Relaxed point defects in CdSiP2 (Pna21)

Each is one defect in a periodic cell, named by the atoms that it adds and removes. Nearby atoms may have rearranged, and its site needn't be the most stable one. Unless it was free, the lattice is the bulk crystal's, which may come from another functional.

Ag in place of one Cd atom (AgCd15P32Si16, charge +1, atomic moments summing to 1.1 μB), relaxed in r2SCAN+rVV10:
64
Lattice="-6.612 -7.9559 6.4237 6.612 -7.9559 6.4237 -6.612 7.9559 6.4237" pbc="T T T"
P 0.711 -2.825 2.544
P -2.601 -1.154 2.565
Si -0.447 -1.002 3.193
P -3.751 -3.142 5.448
P -0.379 -0.858 5.45
P -4.008 -6.815 5.779
P 2.609 -6.776 5.773
P -0.722 -5.1 5.774
P -3.993 1.155 5.767
Si -6.158 -6.944 6.418
Si 0.442 -6.929 6.422
Si -2.889 -4.969 6.422
Si 3.782 -4.952 6.412
Cd -2.745 -0.996 6.44
Si -6.135 0.997 6.439
Si -2.848 2.987 6.411
Cd -6.022 4.952 6.418
Ag -6.023 -3.002 6.466
Cd 0.599 -2.994 6.451
P -6.261 -7.106 8.667
P 0.36 -7.098 8.672
P -2.966 -4.819 8.67
P 3.661 -4.807 8.661
P -6.247 0.85 8.683
P -2.946 3.138 8.66
P -5.91 -2.782 8.923
P 0.709 -10.785 8.982
P -2.585 -9.097 9.011
P 0.709 -2.822 8.996
P -2.609 -1.154 8.984
P -9.211 -1.138 9
Si -3.749 -10.934 9.619
Si 2.859 -10.942 9.616
Si -0.422 -8.953 9.628
Cd 2.723 -6.971 9.642
Cd -7.201 -4.929 9.625
Cd -0.606 -4.943 9.636
Si -3.775 -2.978 9.624
Si -7.058 -0.989 9.642
Si -0.452 -0.999 9.624
Cd -3.888 0.979 9.649
Cd -3.906 -6.979 9.651
Cd -7.208 3.009 9.651
P -3.671 -11.087 11.869
P -0.299 -8.834 11.898
P -10.265 -3.123 11.882
P -3.668 -3.141 11.877
P -6.942 -0.828 11.889
P -0.383 -0.825 11.878
P -0.661 -13.039 12.191
P -4.003 -6.836 12.204
P -0.719 -5.164 12.183
P -7.302 -5.124 12.182
Si -6.177 -6.968 12.835
Si -2.872 -4.985 12.841
Cd -2.674 -8.975 12.878
Cd -6.017 -2.997 12.864
Cd -9.298 -0.969 12.874
Cd -2.737 -0.97 12.863
P -6.272 -7.109 15.086
P -2.951 -4.828 15.089
Si -3.748 -10.923 16.053
Cd -3.91 -6.978 16.075
Cd -7.203 -4.944 16.072

Ag in place of one Cd atom (AgCd15P32Si16, atomic moments summing to 0.5 μB), relaxed in r2SCAN+rVV10:
64
Lattice="-6.612 -7.9559 6.4237 6.612 -7.9559 6.4237 -6.612 7.9559 6.4237" pbc="T T T"
P 0.712 -2.823 2.56
P -2.6 -1.156 2.569
Si -0.445 -0.999 3.201
P -3.75 -3.14 5.445
P -0.382 -0.851 5.459
P -4.02 -6.817 5.779
P 2.604 -6.772 5.772
P -0.728 -5.097 5.768
P -4.009 1.16 5.776
Si -6.179 -6.952 6.414
Si 0.434 -6.932 6.413
Si -2.901 -4.971 6.414
Si 3.792 -4.96 6.419
Cd 0.604 -2.996 6.446
Cd -2.755 -0.994 6.44
Si -6.172 1.008 6.409
Si -2.852 2.985 6.419
Cd -6.013 4.955 6.431
Ag -6.025 -2.98 6.452
P -6.27 -7.106 8.669
P 0.359 -7.099 8.662
P -2.96 -4.818 8.666
P 3.667 -4.818 8.67
P -6.256 0.852 8.662
P -2.944 3.142 8.67
P -5.912 -2.813 8.932
P 0.697 -10.779 8.972
P -2.587 -9.098 9.001
P 0.713 -2.823 8.995
P -2.607 -1.158 8.988
P -9.2 -1.142 8.995
Si -3.747 -10.925 9.627
Si 2.846 -10.94 9.612
Si -0.426 -8.942 9.635
Cd -3.909 -6.977 9.646
Cd -7.19 -4.92 9.643
Cd -0.603 -4.947 9.646
Si -3.783 -2.978 9.618
Si -7.037 -1.003 9.62
Si -0.452 -1.001 9.626
Cd -3.898 0.978 9.644
Cd -7.21 3.004 9.642
Cd 2.717 -6.972 9.651
P -3.658 -11.091 11.878
P -0.262 -8.834 11.884
P -10.258 -3.127 11.879
P -3.67 -3.133 11.871
P -6.947 -0.828 11.873
P -0.37 -0.842 11.878
P -0.646 -13.039 12.225
P -3.994 -6.842 12.203
P -7.309 -5.144 12.195
P -0.721 -5.125 12.197
Si -6.164 -6.972 12.845
Si -2.88 -4.981 12.828
Cd -2.638 -8.968 12.865
Cd -6.024 -3.001 12.855
Cd -9.302 -0.97 12.872
Cd -2.73 -0.967 12.86
P -6.269 -7.109 15.096
P -2.958 -4.824 15.081
Si -3.74 -10.927 16.047
Cd -3.906 -6.982 16.075
Cd -7.204 -4.945 16.103

Ag in place of one Cd atom (AgCd39P80Si40, charge -1), relaxed in r2SCAN+rVV10:
160
Lattice="0 15.9118 0 6.612 7.9559 -12.8474 -13.2239 7.9559 -6.4237" pbc="T T T"
P -6.261 16.765 -17.028
P -2.947 19.059 -17.028
P -6.258 24.705 -17.03
P -2.945 27.006 -17.022
P -5.907 21.053 -16.765
P -2.607 14.76 -16.708
P -2.611 22.705 -16.713
P -5.914 29.003 -16.706
Si -3.759 12.938 -16.067
Si -7.062 14.921 -16.07
Si -0.452 14.91 -16.065
Cd -3.903 16.899 -16.058
Cd -7.179 18.956 -16.063
Si -3.789 20.893 -16.069
Si -7.045 22.845 -16.073
Si -0.462 22.865 -16.069
Cd -3.903 24.832 -16.057
Cd -7.196 26.863 -16.05
Cd -0.602 18.92 -16.048
Cd -0.587 26.874 -16.043
P -3.671 12.772 -13.81
P 2.945 12.766 -13.805
P -6.977 15.068 -13.811
P -0.363 15.064 -13.808
P -3.668 20.724 -13.81
P 2.941 20.726 -13.809
P -6.974 23.027 -13.812
P -0.368 23.021 -13.811
P -0.702 10.777 -13.496
P -4.009 17.067 -13.503
P 2.613 17.05 -13.487
P -7.317 18.73 -13.505
P -0.699 18.729 -13.498
P -4.013 25.023 -13.504
P 2.603 25.027 -13.492
P -7.316 26.688 -13.501
Si -2.856 10.928 -12.856
Si 3.792 10.926 -12.86
Si -6.163 16.914 -12.856
Si 0.457 16.907 -12.854
Si -9.467 18.886 -12.854
Si -2.854 18.887 -12.852
Si 3.76 18.881 -12.859
Si -6.165 24.867 -12.85
Si 0.451 24.864 -12.856
Si -9.47 26.841 -12.851
Cd -6.029 12.906 -12.832
Cd 0.599 12.902 -12.83
Cd -9.334 14.932 -12.826
Cd -2.721 14.938 -12.834
Cd 3.955 14.913 -12.844
Cd -6.025 20.861 -12.839
Cd 0.585 20.861 -12.83
Cd -9.328 22.89 -12.837
Cd -2.726 22.888 -12.838
Cd 3.892 22.895 -12.836
P 0.364 8.797 -10.598
P -9.559 11.095 -10.599
P -2.943 11.093 -10.598
P 3.673 11.088 -10.6
P -6.253 16.752 -10.598
P 0.365 16.752 -10.597
P -9.561 19.046 -10.597
P -2.945 19.047 -10.595
P 3.666 19.045 -10.602
P -6.252 24.711 -10.592
P 4.007 6.797 -10.29
P -5.913 13.09 -10.286
P 0.703 13.089 -10.284
P -9.221 14.745 -10.287
P -2.605 14.755 -10.287
P 4.017 14.753 -10.29
P -5.914 21.045 -10.289
P 0.7 21.046 -10.285
P -9.222 22.715 -10.288
P -2.606 22.71 -10.29
Si 2.864 12.934 -9.652
Cd -3.894 8.928 -9.618
Cd 2.726 8.934 -9.622
Cd -7.208 10.962 -9.609
Cd -0.584 10.96 -9.618
Si -10.376 12.929 -9.614
Si -3.76 12.936 -9.641
Si -7.072 14.909 -9.638
Si -0.45 14.91 -9.64
Cd -10.508 16.877 -9.61
Cd -3.898 16.884 -9.618
Cd 2.728 16.872 -9.623
Cd -7.203 18.915 -9.618
Cd -0.587 18.913 -9.62
Si -10.369 20.892 -9.639
Si -3.761 20.891 -9.641
Si 2.856 20.889 -9.644
Si -7.068 22.866 -9.64
Si -0.454 22.869 -9.641
Cd -10.513 24.848 -9.608
P 2.941 4.814 -7.39
P -0.361 7.113 -7.386
P -10.358 12.767 -7.374
P -3.674 12.773 -7.384
P 2.942 12.77 -7.393
P -6.989 15.071 -7.382
P -0.363 15.07 -7.383
P -10.278 20.731 -7.382
P -3.666 20.729 -7.385
P -6.976 23.024 -7.383
P -10.629 9.116 -7.067
P -4.005 9.106 -7.073
P 2.604 9.109 -7.076
P -7.323 10.771 -7.067
P -0.703 10.775 -7.073
P -10.624 17.061 -7.069
P -4.011 17.07 -7.072
P 2.602 17.065 -7.078
P -7.315 18.735 -7.071
P -0.701 18.734 -7.077
Cd 0.588 4.953 -6.397
Cd -2.714 6.978 -6.397
Si -12.794 8.984 -6.442
Si -6.161 8.957 -6.427
Si 0.452 8.955 -6.423
Si -2.857 10.931 -6.426
Si -9.491 10.957 -6.442
Ag -12.632 12.913 -6.375
Cd -6.038 12.904 -6.408
Cd 0.59 12.905 -6.406
Cd -9.368 14.898 -6.417
Cd -2.722 14.937 -6.408
Si -12.788 16.887 -6.445
Si -6.167 16.91 -6.427
Si 0.45 16.915 -6.423
Si -9.473 18.88 -6.432
Si -2.852 18.888 -6.422
Cd -12.639 20.863 -6.407
Cd -6.023 20.862 -6.405
Cd -9.343 22.905 -6.409
P -6.248 8.8 -4.169
P 0.358 8.796 -4.17
P -2.944 11.091 -4.17
P -6.247 16.753 -4.17
P 0.352 16.763 -4.168
P -2.932 19.053 -4.168
P -5.906 5.135 -3.861
P 0.703 5.139 -3.871
P -2.596 6.799 -3.857
P -5.911 13.091 -3.861
P 0.701 13.094 -3.861
P -2.605 14.756 -3.863
Si -3.751 4.982 -3.208
Si -0.443 6.954 -3.187
Cd -3.89 8.923 -3.186
Cd -0.584 10.958 -3.19
Si -3.758 12.936 -3.217
Si -0.452 14.915 -3.211
Cd -3.89 16.892 -3.188
Cd -0.577 3.021 -3.145
P -0.361 15.07 -0.958
P -0.303 7.054 -0.943
P -0.665 2.882 -0.613
P -0.697 10.777 -0.646
